Relaxed structures from a DFT study of Mn at the Σ7 (0001) twist grain boundary in hcp Ru

They can include metastable forms and reference structures, such as a clean host or a free molecule. Learned potentials proposed many of the starting structures, and made any amorphous part.

A periodic cell (MnRu251, net moment 2.4 μB), relaxed in r2SCAN with the first 42 atoms held:
252
Lattice="12.3917 0 0 -6.1959 10.7316 0 0 0 25.8435" pbc="T T T"
Ru 8.261 0 1.094
Ru 2.065 3.577 1.094
Ru -4.131 7.154 1.094
Ru 5.596 0.525 1.155
Ru 2.943 1.006 1.155
Ru 0.365 1.547 1.186
Ru 10.049 2.046 1.155
Ru 7.354 2.487 1.186
Ru 4.674 3.119 1.186
Ru -0.6 4.102 1.155
Ru 9.139 4.584 1.155
Ru 6.561 5.124 1.186
Ru 3.853 5.623 1.155
Ru 1.158 6.065 1.186
Ru -1.523 6.697 1.186
Ru 5.596 7.679 1.155
Ru 2.943 8.161 1.155
Ru 0.365 8.702 1.186
Ru -2.343 9.2 1.155
Ru -5.039 9.642 1.186
Ru 4.674 10.274 1.186
Ru 4.131 0 24.749
Ru 6.796 0.525 24.688
Ru 9.449 1.006 24.688
Ru -0.365 1.547 24.658
Ru 2.343 2.046 24.688
Ru 5.038 2.487 24.658
Ru 7.718 3.119 24.658
Ru -2.065 3.577 24.749
Ru 0.6 4.102 24.688
Ru 3.253 4.584 24.688
Ru 5.831 5.124 24.658
Ru 8.539 5.623 24.688
Ru -1.158 6.065 24.658
Ru 1.522 6.697 24.658
Ru 4.131 7.154 24.749
Ru 6.796 7.679 24.688
Ru -2.943 8.161 24.688
Ru -0.365 8.702 24.658
Ru 2.343 9.2 24.688
Ru 5.038 9.642 24.658
Ru -4.674 10.274 24.658
Ru 4.129 0 3.299
Ru 1.485 0.495 3.255
Ru 11.219 1.04 3.255
Ru 8.562 1.527 3.257
Ru 5.88 2.044 3.256
Ru 3.234 2.552 3.257
Ru 0.589 3.076 3.254
Ru 10.324 3.578 3.299
Ru 7.682 4.072 3.256
Ru 5.024 4.616 3.255
Ru 2.367 5.104 3.255
Ru -0.316 5.621 3.263
Ru -2.961 6.128 3.255
Ru 6.786 6.653 3.256
Ru 4.129 7.154 3.298
Ru 1.484 7.649 3.253
Ru -1.172 8.194 3.253
Ru -3.829 8.682 3.257
Ru 5.88 9.198 3.254
Ru 3.234 9.706 3.256
Ru 0.589 10.229 3.257
Ru 5.603 0.508 5.382
Ru 2.952 1.022 5.381
Ru 0.301 1.532 5.39
Ru 10.027 2.045 5.38
Ru 7.371 2.549 5.393
Ru 4.715 3.072 5.393
Ru 2.064 3.577 5.371
Ru -0.593 4.086 5.381
Ru 9.148 4.599 5.39
Ru 6.497 5.11 5.393
Ru 3.835 5.622 5.38
Ru 1.175 6.125 5.392
Ru -1.481 6.65 5.393
Ru 8.259 7.154 5.364
Ru 5.604 7.663 5.38
Ru 2.951 8.177 5.381
Ru 0.299 8.687 5.399
Ru -2.363 9.201 5.381
Ru -5.021 9.703 5.391
Ru 4.715 10.225 5.39
Ru 2.064 10.73 5.365
Ru 1.476 0.505 7.529
Ru 11.21 1.026 7.528
Ru 8.552 1.53 7.541
Ru 5.89 2.044 7.53
Ru 3.238 2.557 7.545
Ru 0.588 3.066 7.533
Ru 7.673 4.082 7.537
Ru 5.014 4.605 7.532
Ru 2.36 5.107 7.535
Ru -0.309 5.622 7.543
Ru -2.959 6.131 7.537
Ru 6.782 6.644 7.542
Ru 1.473 7.662 7.523
Ru -1.183 8.183 7.528
Ru -3.838 8.684 7.542
Ru 5.89 9.198 7.529
Ru 3.239 9.709 7.542
Ru 0.586 10.22 7.545
Ru 10.32 3.576 7.552
Ru 4.127 7.155 7.559
Ru -2.069 10.73 7.559
Ru 2.055 3.583 9.629
Ru 1.163 6.114 9.647
Ru 8.257 7.154 9.621
Ru 2.061 10.73 9.624
Ru 5.601 0.502 9.665
Ru 2.956 1.027 9.664
Ru 0.31 1.535 9.662
Ru 10.02 2.049 9.661
Ru 7.362 2.537 9.666
Ru 4.707 3.083 9.668
Ru -0.591 4.082 9.653
Ru 9.158 4.604 9.676
Ru 6.504 5.109 9.669
Ru 3.821 5.628 9.663
Ru -1.487 6.654 9.673
Ru 5.601 7.655 9.665
Ru 2.954 8.178 9.664
Ru 0.309 8.68 9.676
Ru -2.375 9.203 9.667
Ru -5.029 9.693 9.666
Ru 4.704 10.234 9.667
Ru 1.51 0.473 11.729
Ru 11.233 1.089 11.731
Ru 5.827 2.031 11.737
Ru 7.712 4.03 11.741
Ru 5.016 4.668 11.734
Ru 1.511 7.609 11.741
Ru -1.168 8.271 11.749
Ru 5.825 9.183 11.737
Ru 8.545 1.539 11.765
Ru 3.251 2.578 11.767
Ru 0.614 3.031 11.776
Ru 10.292 3.548 11.83
Ru 2.327 5.108 11.778
Mn -0.4 5.611 11.771
Ru -2.976 6.144 11.78
Ru 6.795 6.631 11.766
Ru 4.128 7.161 11.831
Ru -3.863 8.686 11.769
Ru 3.245 9.712 11.765
Ru 0.594 10.206 11.766
Ru -2.061 10.726 11.827
Ru 8.266 0.003 14.014
Ru 2.076 3.575 14.013
Ru -4.125 7.159 14.021
Ru 10.876 0.461 14.106
Ru 1.165 1.085 14.113
Ru 3.858 1.53 14.076
Ru 6.565 2.032 14.109
Ru 9.141 2.572 14.082
Ru -0.601 3.058 14.062
Ru 4.683 4.036 14.11
Ru 7.357 4.669 14.109
Ru -2.332 5.11 14.077
Ru 0.392 5.606 14.103
Ru 2.951 6.149 14.079
Ru 5.603 6.63 14.08
Ru -1.518 7.599 14.097
Ru 1.165 8.247 14.107
Ru 3.861 8.688 14.076
Ru 6.567 9.186 14.109
Ru -3.251 9.726 14.078
Ru -0.596 10.208 14.077
Ru 4.135 0 16.22
Ru 6.793 0.502 16.178
Ru 9.437 1.026 16.178
Ru -0.309 1.539 16.172
Ru 2.375 2.051 16.18
Ru 5.03 2.538 16.177
Ru 7.685 3.084 16.178
Ru -2.059 3.579 16.22
Ru 0.595 4.078 16.175
Ru 3.242 4.603 16.178
Ru 5.887 5.112 16.178
Ru 8.571 5.629 16.18
Ru -1.164 6.115 16.174
Ru 1.489 6.663 16.174
Ru 4.137 7.157 16.221
Ru 6.792 7.657 16.18
Ru -2.952 8.181 16.176
Ru -0.31 8.688 16.174
Ru 2.375 9.207 16.177
Ru 5.031 9.695 16.177
Ru -4.705 10.237 16.179
Ru 8.264 0 18.285
Ru 10.917 0.506 18.314
Ru 1.18 1.028 18.315
Ru 3.838 1.531 18.303
Ru 6.5 2.044 18.314
Ru 9.152 2.555 18.302
Ru -0.587 3.069 18.303
Ru 2.068 3.578 18.285
Ru 4.72 4.083 18.315
Ru 7.377 4.605 18.315
Ru -2.357 5.109 18.303
Ru 0.305 5.621 18.313
Ru 2.956 6.133 18.302
Ru 5.608 6.645 18.304
Ru -4.127 7.155 18.286
Ru -1.475 7.659 18.312
Ru 1.181 8.183 18.313
Ru 3.838 8.687 18.303
Ru 6.5 9.199 18.314
Ru -3.239 9.708 18.303
Ru -0.588 10.223 18.303
Ru 1.481 6.65 20.45
Ru 4.133 0 20.479
Ru 6.79 0.51 20.463
Ru 9.441 1.023 20.463
Ru -0.3 1.534 20.451
Ru 2.364 2.047 20.462
Ru 5.021 2.55 20.452
Ru 7.677 3.072 20.452
Ru -2.063 3.578 20.479
Ru 0.594 4.087 20.463
Ru 3.245 4.601 20.463
Ru 5.897 5.111 20.452
Ru 8.56 5.624 20.463
Ru -1.174 6.127 20.45
Ru 4.132 7.155 20.48
Ru 6.79 7.664 20.463
Ru -2.95 8.177 20.463
Ru -0.299 8.688 20.451
Ru 2.364 9.201 20.462
Ru 5.021 9.705 20.453
Ru -4.715 10.226 20.452
Ru 8.262 0 22.546
Ru 2.066 3.577 22.545
Ru -4.13 7.154 22.546
Ru 10.907 0.494 22.589
Ru 1.171 1.039 22.589
Ru 3.828 1.526 22.587
Ru 6.511 2.043 22.589
Ru 9.156 2.551 22.587
Ru -0.591 3.076 22.587
Ru 4.71 4.071 22.589
Ru 7.367 4.616 22.589
Ru -2.368 5.104 22.588
Ru 0.315 5.62 22.589
Ru 2.959 6.128 22.588
Ru 5.605 6.653 22.588
Ru -1.485 7.649 22.588
Ru 1.171 8.193 22.589
Ru 3.828 8.681 22.587
Ru 6.511 9.197 22.589
Ru -3.236 9.705 22.588
Ru -0.591 10.23 22.587

A periodic cell (MnRu251, net moment 1.9 μB), relaxed in r2SCAN with the first 42 atoms held:
252
Lattice="12.3917 0 0 -6.1959 10.7316 0 0 0 25.8435" pbc="T T T"
Ru 8.261 0 1.094
Ru 2.065 3.577 1.094
Ru -4.131 7.154 1.094
Ru 5.596 0.525 1.155
Ru 2.943 1.006 1.155
Ru 0.365 1.547 1.186
Ru 10.049 2.046 1.155
Ru 7.354 2.487 1.186
Ru 4.674 3.119 1.186
Ru -0.6 4.102 1.155
Ru 9.139 4.584 1.155
Ru 6.561 5.124 1.186
Ru 3.853 5.623 1.155
Ru 1.158 6.065 1.186
Ru -1.523 6.697 1.186
Ru 5.596 7.679 1.155
Ru 2.943 8.161 1.155
Ru 0.365 8.702 1.186
Ru -2.343 9.2 1.155
Ru -5.039 9.642 1.186
Ru 4.674 10.274 1.186
Ru 4.131 0 24.749
Ru 6.796 0.525 24.688
Ru 9.449 1.006 24.688
Ru -0.365 1.547 24.658
Ru 2.343 2.046 24.688
Ru 5.038 2.487 24.658
Ru 7.718 3.119 24.658
Ru -2.065 3.577 24.749
Ru 0.6 4.102 24.688
Ru 3.253 4.584 24.688
Ru 5.831 5.124 24.658
Ru 8.539 5.623 24.688
Ru -1.158 6.065 24.658
Ru 1.522 6.697 24.658
Ru 4.131 7.154 24.749
Ru 6.796 7.679 24.688
Ru -2.943 8.161 24.688
Ru -0.365 8.702 24.658
Ru 2.343 9.2 24.688
Ru 5.038 9.642 24.658
Ru -4.674 10.274 24.658
Ru 4.13 -0.001 3.298
Ru 1.485 0.495 3.26
Ru 11.22 1.04 3.254
Ru 8.563 1.527 3.257
Ru 5.881 2.044 3.254
Ru 3.234 2.553 3.256
Ru 0.592 3.076 3.257
Ru 10.325 3.578 3.298
Ru 7.681 4.072 3.255
Ru 5.024 4.616 3.26
Ru 2.367 5.103 3.257
Ru -0.315 5.622 3.26
Ru -2.96 6.129 3.257
Ru 6.787 6.653 3.257
Ru 4.13 7.155 3.298
Ru 1.485 7.65 3.254
Ru -1.172 8.194 3.255
Ru -3.829 8.682 3.257
Ru 5.88 9.198 3.255
Ru 3.236 9.706 3.256
Ru 0.591 10.23 3.256
Ru 8.261 0 5.364
Ru 5.605 0.509 5.381
Ru 2.952 1.021 5.378
Ru 0.301 1.531 5.388
Ru 10.029 2.046 5.381
Ru 7.373 2.549 5.392
Ru 4.719 3.072 5.388
Ru 2.065 3.577 5.379
Ru -0.592 4.087 5.377
Ru 9.149 4.6 5.381
Ru 6.497 5.11 5.394
Ru 3.836 5.623 5.377
Ru 1.176 6.128 5.388
Ru -1.478 6.649 5.394
Ru -4.131 7.154 5.365
Ru 5.605 7.663 5.381
Ru 2.953 8.177 5.381
Ru 0.302 8.687 5.392
Ru -2.362 9.201 5.381
Ru -5.019 9.704 5.394
Ru 4.717 10.226 5.392
Ru 1.477 0.508 7.536
Ru 11.213 1.03 7.53
Ru 8.555 1.533 7.542
Ru 5.891 2.043 7.53
Ru 3.238 2.558 7.528
Ru 0.594 3.07 7.528
Ru 7.674 4.083 7.531
Ru 5.015 4.604 7.537
Ru 2.359 5.104 7.528
Ru -0.301 5.62 7.536
Ru -2.955 6.133 7.542
Ru 6.786 6.646 7.541
Ru 1.479 7.659 7.53
Ru -1.179 8.184 7.531
Ru -3.836 8.685 7.542
Ru 5.892 9.197 7.53
Ru 3.243 9.71 7.542
Ru 0.589 10.221 7.542
Ru 4.128 0.001 7.558
Ru -2.066 3.577 7.558
Ru 4.128 7.154 7.558
Ru 8.26 0 9.622
Mn 2.064 3.577 9.624
Ru -4.132 7.154 9.625
Ru 5.604 0.501 9.666
Ru 2.953 1.027 9.668
Ru 0.317 1.534 9.668
Ru 10.022 2.05 9.665
Ru 7.359 2.538 9.667
Ru 4.707 3.085 9.668
Ru -0.588 4.082 9.668
Ru 9.162 4.602 9.667
Ru 6.512 5.111 9.667
Ru 3.828 5.621 9.667
Ru 1.169 6.111 9.668
Ru -1.488 6.662 9.667
Ru 5.599 7.649 9.667
Ru 2.959 8.181 9.666
Ru 0.316 8.682 9.667
Ru -2.372 9.211 9.666
Ru -5.028 9.689 9.667
Ru 4.713 10.242 9.667
Ru 1.521 0.454 11.736
Ru 11.232 1.091 11.735
Ru 5.828 2.03 11.736
Ru 7.718 4.034 11.735
Ru 5.039 4.668 11.735
Ru -0.37 5.61 11.736
Ru 1.522 7.612 11.735
Ru -1.161 8.245 11.735
Ru 5.828 9.184 11.736
Ru 8.532 1.532 11.766
Ru 3.238 2.576 11.779
Ru 0.61 3.06 11.778
Ru 10.323 3.578 11.826
Ru 2.343 5.095 11.779
Ru -2.943 6.15 11.769
Ru 6.796 6.627 11.769
Ru 4.131 7.155 11.827
Ru -3.858 8.686 11.769
Ru 3.254 9.729 11.765
Ru 0.601 10.203 11.766
Ru -2.066 10.73 11.826
Ru 8.262 0 14.016
Ru 2.066 3.577 14.011
Ru -4.13 7.154 14.016
Ru 10.871 0.456 14.108
Ru 1.16 1.088 14.108
Ru 3.857 1.533 14.07
Ru 6.563 2.03 14.107
Ru 9.139 2.57 14.077
Ru -0.599 3.047 14.071
Ru 4.675 4.037 14.108
Ru 7.353 4.666 14.107
Ru -2.343 5.108 14.079
Ru 0.365 5.605 14.107
Ru 2.941 6.149 14.071
Ru 5.597 6.629 14.08
Ru -1.52 7.611 14.107
Ru 1.157 8.243 14.108
Ru 3.855 8.687 14.077
Ru 6.563 9.185 14.106
Ru -3.251 9.723 14.079
Ru -0.599 10.204 14.077
Ru 4.133 0 16.217
Ru 6.788 0.501 16.177
Ru 9.434 1.026 16.177
Ru -0.313 1.534 16.176
Ru 2.371 2.051 16.179
Ru 5.026 2.538 16.176
Ru 7.683 3.082 16.176
Ru -2.065 3.576 16.217
Ru 0.593 4.076 16.179
Ru 3.236 4.604 16.179
Ru 5.883 5.111 16.177
Ru 8.565 5.627 16.178
Ru -1.17 6.115 16.176
Ru 1.487 6.659 16.176
Ru 4.132 7.155 16.217
Ru 6.789 7.656 16.179
Ru -2.958 8.18 16.178
Ru -0.313 8.688 16.177
Ru 2.37 9.205 16.177
Ru 5.027 9.693 16.176
Ru -4.708 10.237 16.176
Ru 8.262 0 18.285
Ru 10.913 0.505 18.313
Ru 1.178 1.027 18.314
Ru 3.835 1.53 18.302
Ru 6.498 2.043 18.313
Ru 9.15 2.554 18.302
Ru -0.591 3.068 18.302
Ru 2.066 3.577 18.286
Ru 4.717 4.083 18.314
Ru 7.373 4.604 18.314
Ru -2.361 5.107 18.303
Ru 0.301 5.62 18.314
Ru 2.954 6.132 18.301
Ru 5.605 6.645 18.303
Ru -4.13 7.154 18.286
Ru -1.479 7.659 18.314
Ru 1.178 8.181 18.313
Ru 3.834 8.685 18.302
Ru 6.498 9.198 18.314
Ru -3.242 9.709 18.302
Ru -0.591 10.222 18.303
Ru 4.131 0 20.479
Ru 6.788 0.509 20.462
Ru 9.439 1.023 20.463
Ru -0.301 1.533 20.451
Ru 2.363 2.046 20.462
Ru 5.019 2.55 20.451
Ru 7.675 3.072 20.451
Ru -2.065 3.577 20.479
Ru 0.592 4.086 20.462
Ru 3.243 4.6 20.463
Ru 5.895 5.11 20.452
Ru 8.558 5.623 20.463
Ru -1.176 6.127 20.452
Ru 1.479 6.649 20.451
Ru 4.131 7.154 20.479
Ru 6.788 7.663 20.462
Ru -2.952 8.177 20.463
Ru -0.301 8.688 20.451
Ru 2.362 9.2 20.462
Ru 5.02 9.704 20.452
Ru -4.716 10.226 20.452
Ru 8.261 -0.001 22.545
Ru 2.065 3.577 22.545
Ru -4.131 7.154 22.546
Ru 10.906 0.494 22.588
Ru 1.171 1.039 22.589
Ru 3.827 1.526 22.588
Ru 6.51 2.043 22.588
Ru 9.155 2.551 22.587
Ru -0.592 3.076 22.588
Ru 4.71 4.071 22.589
Ru 7.366 4.615 22.589
Ru -2.369 5.103 22.588
Ru 0.314 5.62 22.589
Ru 2.959 6.128 22.588
Ru 5.604 6.653 22.588
Ru -1.486 7.648 22.589
Ru 1.171 8.193 22.589
Ru 3.827 8.681 22.587
Ru 6.51 9.197 22.589
Ru -3.237 9.705 22.588
Ru -0.592 10.23 22.587

A periodic cell (MnRu251, net moment 2.6 μB), relaxed in r2SCAN with the first 42 atoms held:
252
Lattice="12.3917 0 0 -6.1959 10.7316 0 0 0 25.8435" pbc="T T T"
Ru 8.261 0 1.094
Ru 2.065 3.577 1.094
Ru -4.131 7.154 1.094
Ru 5.596 0.525 1.155
Ru 2.943 1.006 1.155
Ru 0.365 1.547 1.186
Ru 10.049 2.046 1.155
Ru 7.354 2.487 1.186
Ru 4.674 3.119 1.186
Ru -0.6 4.102 1.155
Ru 9.139 4.584 1.155
Ru 6.561 5.124 1.186
Ru 3.853 5.623 1.155
Ru 1.158 6.065 1.186
Ru -1.523 6.697 1.186
Ru 5.596 7.679 1.155
Ru 2.943 8.161 1.155
Ru 0.365 8.702 1.186
Ru -2.343 9.2 1.155
Ru -5.039 9.642 1.186
Ru 4.674 10.274 1.186
Ru 4.131 0 24.749
Ru 6.796 0.525 24.688
Ru 9.449 1.006 24.688
Ru -0.365 1.547 24.658
Ru 2.343 2.046 24.688
Ru 5.038 2.487 24.658
Ru 7.718 3.119 24.658
Ru -2.065 3.577 24.749
Ru 0.6 4.102 24.688
Ru 3.253 4.584 24.688
Ru 5.831 5.124 24.658
Ru 8.539 5.623 24.688
Ru -1.158 6.065 24.658
Ru 1.522 6.697 24.658
Ru 4.131 7.154 24.749
Ru 6.796 7.679 24.688
Ru -2.943 8.161 24.688
Ru -0.365 8.702 24.658
Ru 2.343 9.2 24.688
Ru 5.038 9.642 24.658
Ru -4.674 10.274 24.658
Ru 4.128 0.002 3.3
Ru 1.485 0.495 3.254
Ru 11.219 1.041 3.253
Ru 8.563 1.529 3.258
Ru 5.88 2.044 3.255
Ru 3.235 2.552 3.255
Ru 0.59 3.077 3.264
Ru -2.066 3.578 3.298
Ru 7.68 4.072 3.255
Ru 5.023 4.618 3.255
Ru 2.366 5.105 3.255
Ru -0.316 5.622 3.254
Ru -2.962 6.13 3.256
Ru 6.785 6.654 3.256
Ru 4.128 7.155 3.299
Ru 1.484 7.649 3.256
Ru -1.173 8.196 3.256
Ru -3.83 8.683 3.257
Ru 5.879 9.198 3.254
Ru 3.234 9.707 3.257
Ru 0.59 10.232 3.257
Ru 8.259 0.002 5.365
Ru 5.603 0.51 5.382
Ru 2.951 1.024 5.388
Ru 0.301 1.535 5.39
Ru 10.029 2.048 5.388
Ru 7.371 2.551 5.392
Ru 4.716 3.073 5.391
Ru 2.064 3.58 5.366
Ru -0.592 4.089 5.381
Ru 9.146 4.601 5.379
Ru 6.495 5.112 5.391
Ru 3.831 5.625 5.38
Ru 1.175 6.127 5.398
Ru -1.481 6.652 5.391
Ru 8.258 7.156 5.363
Ru 5.603 7.664 5.38
Ru 2.95 8.178 5.381
Ru 0.3 8.689 5.394
Ru -2.364 9.203 5.381
Ru -5.02 9.705 5.391
Ru 4.714 10.227 5.392
Ru 1.475 0.508 7.527
Ru 11.208 1.03 7.522
Ru 8.555 1.535 7.545
Ru 5.889 2.046 7.53
Ru 3.24 2.557 7.536
Ru 7.669 4.085 7.529
Ru 5.014 4.608 7.531
Ru 2.357 5.11 7.54
Ru -0.306 5.625 7.529
Ru -2.958 6.136 7.54
Ru 6.782 6.648 7.54
Ru 1.474 7.66 7.535
Ru -1.181 8.187 7.529
Ru -3.838 8.689 7.541
Ru 5.889 9.201 7.53
Ru 3.238 9.712 7.543
Ru 0.587 10.225 7.542
Ru 4.124 0.004 7.562
Ru 0.586 3.07 7.551
Ru 10.32 3.58 7.552
Ru 4.125 7.158 7.558
Ru 8.258 0.003 9.624
Ru 2.055 3.574 9.627
Ru 8.255 7.159 9.62
Ru 5.601 0.503 9.666
Ru 2.95 1.033 9.677
Ru 0.31 1.539 9.652
Ru 10.026 2.055 9.673
Ru 7.363 2.54 9.667
Ru 4.706 3.085 9.667
Ru -0.597 4.081 9.656
Ru 9.15 4.607 9.661
Ru 6.506 5.113 9.666
Ru 3.823 5.629 9.663
Ru 1.164 6.111 9.675
Ru -1.493 6.667 9.662
Ru 5.599 7.658 9.665
Ru 2.956 8.184 9.668
Ru 0.312 8.691 9.667
Ru -2.372 9.208 9.665
Ru -5.031 9.695 9.663
Ru 4.709 10.242 9.666
Ru 11.236 1.099 11.748
Ru 5.823 2.03 11.736
Ru 7.725 4.04 11.733
Ru 5.032 4.672 11.735
Ru -0.386 5.629 11.743
Ru 1.515 7.615 11.738
Ru -1.159 8.238 11.734
Ru 5.828 9.191 11.735
Ru 4.129 0.004 11.831
Ru 1.527 0.442 11.75
Ru 8.53 1.534 11.77
Ru 3.271 2.569 11.779
Mn 0.626 3.076 11.809
Ru 10.297 3.588 11.826
Ru 2.352 5.118 11.77
Ru -2.952 6.15 11.761
Ru 6.791 6.632 11.764
Ru 4.122 7.148 11.827
Ru -3.866 8.693 11.765
Ru 3.259 9.742 11.765
Ru 0.596 10.209 11.768
Ru 2.089 3.587 14.044
Ru -4.13 7.153 14.015
Ru 2.069 10.726 14.016
Ru 10.873 0.457 14.113
Ru 1.157 1.087 14.098
Ru 3.857 1.528 14.085
Ru 6.563 2.025 14.108
Ru 9.144 2.569 14.075
Ru -0.613 3.044 14.074
Ru 4.681 4.031 14.106
Ru 7.358 4.664 14.107
Ru -2.339 5.107 14.072
Ru 0.379 5.596 14.095
Ru 2.948 6.142 14.083
Ru 5.6 6.626 14.077
Ru -1.516 7.611 14.109
Ru 1.16 8.239 14.11
Ru 3.856 8.686 14.076
Ru 6.564 9.182 14.106
Ru -3.245 9.72 14.076
Ru -0.596 10.2 14.081
Ru 6.791 0.498 16.179
Ru 9.435 1.022 16.18
Ru -0.308 1.528 16.179
Ru 2.372 2.042 16.181
Ru 5.031 2.535 16.18
Ru 7.685 3.08 16.175
Ru -2.056 3.574 16.215
Ru 0.595 4.074 16.172
Ru 3.243 4.599 16.181
Ru 5.887 5.109 16.178
Ru 8.569 5.625 16.175
Ru -1.164 6.112 16.176
Ru 1.489 6.656 16.177
Ru 4.137 7.152 16.22
Ru 6.792 7.652 16.178
Ru -2.955 8.177 16.177
Ru -0.31 8.684 16.178
Ru 2.373 9.202 16.178
Ru 5.029 9.688 16.178
Ru -4.706 10.236 16.174
Ru -2.06 10.727 16.223
Ru 10.916 0.503 18.314
Ru 1.179 1.024 18.314
Ru 3.836 1.528 18.304
Ru 6.501 2.041 18.315
Ru 9.151 2.553 18.302
Ru -0.588 3.065 18.303
Ru 2.067 3.574 18.287
Ru 4.721 4.08 18.315
Ru 7.376 4.601 18.314
Ru -2.359 5.105 18.299
Ru 0.305 5.616 18.309
Ru 2.956 6.129 18.301
Ru 5.608 6.643 18.304
Ru -4.127 7.151 18.285
Ru -1.476 7.656 18.314
Ru 1.18 8.179 18.314
Ru 3.836 8.682 18.304
Ru 6.501 9.195 18.314
Ru -3.24 9.705 18.302
Ru -0.588 10.219 18.304
Ru 2.068 10.728 18.287
Ru 6.789 0.507 20.463
Ru 9.441 1.021 20.463
Ru -0.3 1.531 20.453
Ru 2.364 2.044 20.463
Ru 5.021 2.548 20.453
Ru 7.678 3.07 20.451
Ru -2.063 3.576 20.479
Ru 0.593 4.085 20.461
Ru 3.245 4.598 20.463
Ru 5.897 5.109 20.452
Ru 8.561 5.621 20.462
Ru -1.175 6.124 20.452
Ru 1.481 6.647 20.453
Ru 4.133 7.152 20.48
Ru 6.789 7.662 20.462
Ru -2.951 8.175 20.463
Ru -0.299 8.685 20.451
Ru 2.364 9.199 20.463
Ru 5.021 9.702 20.452
Ru -4.715 10.224 20.452
Ru -2.063 10.729 20.48
Ru 2.065 3.576 22.547
Ru -4.13 7.153 22.546
Ru 2.066 10.73 22.546
Ru 10.906 0.493 22.589
Ru 1.171 1.038 22.589
Ru 3.828 1.526 22.587
Ru 6.511 2.042 22.589
Ru 9.156 2.55 22.588
Ru -0.591 3.075 22.588
Ru 4.711 4.071 22.589
Ru 7.367 4.615 22.589
Ru -2.368 5.102 22.587
Ru 0.315 5.619 22.589
Ru 2.96 6.127 22.588
Ru 5.605 6.652 22.587
Ru -1.485 7.647 22.589
Ru 1.171 8.192 22.589
Ru 3.828 8.68 22.588
Ru 6.511 9.196 22.589
Ru -3.236 9.704 22.588
Ru -0.591 10.229 22.588
